Relaxed crystal structures

BaGe2Cl6 (C2/m), relaxed in vdW-DF-cx:
{"group": "C2/m", "cell": {"a": 11.898, "b": 5.279, "c": 9.569, "beta": 120.37}, "sites": [["Ba", "2a", 0, 0, 0], ["Ge", "4i", 0.2025, 0, 0.6648], ["Cl", "4i", 0.0132, 0, 0.6841], ["Cl", "4i", 0.2785, 0, 0.3234], ["Cl", "4i", 0.3396, 0, 0.9612]]}

Cs2GeCl6 (Fm-3m), relaxed in vdW-DF-cx:
{"group": "Fm-3m", "cell": {"a": 10.188}, "sites": [["Ge", "4a", 0, 0, 0], ["Cs", "8c", 0.25, 0.25, 0.25], ["Cl", "24e", 0.2282, 0, 0]]}

Rb2GeCl6 (Fm-3m), relaxed in vdW-DF-cx:
{"group": "Fm-3m", "cell": {"a": 9.903}, "sites": [["Ge", "4a", 0, 0, 0], ["Rb", "8c", 0.25, 0.25, 0.25], ["Cl", "24e", 0.2341, 0, 0]]}

GeCl4 (P21/c), relaxed in vdW-DF-cx:
{"group": "P2_1/c", "cell": {"a": 9.852, "b": 6.608, "c": 9.952, "beta": 102.64}, "sites": [["Ge", "4e", 0.2517, 0.4256, 0.1367], ["Cl", "4e", 0.4273, 0.428, 0.3051], ["Cl", "4e", 0.1923, 0.1216, 0.0818], ["Cl", "4e", 0.3028, 0.5768, 0.9656], ["Cl", "4e", 0.0831, 0.5782, 0.1951]]}

CaGeCl6 (P312), relaxed in vdW-DF-cx:
{"group": "P312", "cell": {"a": 6.534, "c": 6.097}, "sites": [["Ge", "1a", 0, 0, 0], ["Ca", "1c", "1/3", "2/3", 0], ["Cl", "6l", 0.2895, 0.0028, 0.2237]]}

TlGeCl7 (P-3), relaxed in vdW-DF-cx:
{"group": "P-3", "cell": {"a": 6.584, "c": 15.403}, "sites": [["Tl", "2d", "1/3", "2/3", 0.0003], ["Ge", "2d", "1/3", "2/3", 0.3563], ["Cl", "6g", 0.3479, 0.0008, 0.0972], ["Cl", "6g", 0.0371, 0.6837, 0.3101], ["Cl", "2d", "1/3", "2/3", 0.4942]]}

CaPbGe2Cl14 (P-31c), relaxed in vdW-DF-cx:
{"group": "P-31c", "cell": {"a": 6.723, "c": 30.349}, "sites": [["Ca", "2c", "1/3", "2/3", 0.25], ["Pb", "2d", "2/3", "1/3", 0.25], ["Ge", "4f", "1/3", "2/3", 0.4288], ["Cl", "12i", 0.3585, 0.0197, 0.299], ["Cl", "12i", 0.05, 0.6952, 0.4052], ["Cl", "4f", "1/3", "2/3", 0.4988]]}

NaGe2AsCl14 (P-31c), relaxed in vdW-DF-cx:
{"group": "P-31c", "cell": {"a": 6.66, "c": 29.474}, "sites": [["Na", "2c", "1/3", "2/3", 0.25], ["As", "2d", "2/3", "1/3", 0.25], ["Ge", "4f", "1/3", "2/3", 0.4272], ["Cl", "12i", 0.386, 0.0586, 0.2952], ["Cl", "12i", 0.0509, 0.701, 0.4028], ["Cl", "4f", "1/3", "2/3", 0.4993]]}

NaBiGe2Cl14 (P-31c), relaxed in vdW-DF-cx:
{"group": "P-31c", "cell": {"a": 6.792, "c": 29.564}, "sites": [["Na", "2c", "1/3", "2/3", 0.25], ["Bi", "2d", "2/3", "1/3", 0.25], ["Ge", "4f", "1/3", "2/3", 0.4293], ["Cl", "12i", 0.364, 0.0339, 0.2995], ["Cl", "12i", 0.0619, 0.7102, 0.4051], ["Cl", "4f", "1/3", "2/3", 0.5012]]}

PbMgGe2Cl14 (P-31c), relaxed in vdW-DF-cx:
{"group": "P-31c", "cell": {"a": 6.458, "c": 30.938}, "sites": [["Mg", "2c", "1/3", "2/3", 0.25], ["Pb", "2d", "2/3", "1/3", 0.25], ["Ge", "4f", "1/3", "2/3", 0.4269], ["Cl", "12i", 0.3509, 0.9944, 0.2969], ["Cl", "12i", 0.0294, 0.6799, 0.4038], ["Cl", "4f", "1/3", "2/3", 0.4955]]}

PbMgGe2Cl14 (P-3), relaxed in vdW-DF-cx:
{"group": "P-3", "cell": {"a": 9.935, "c": 6.451}, "sites": [["Mg", "1a", 0, 0, 0], ["Pb", "1b", 0, 0, 0.5], ["Ge", "2d", "1/3", "2/3", 0.3521], ["Cl", "6g", 0.2211, 0.1636, 0.2466], ["Cl", "6g", 0.1122, 0.4924, 0.2412], ["Cl", "2d", "1/3", "2/3", 0.6823]]}
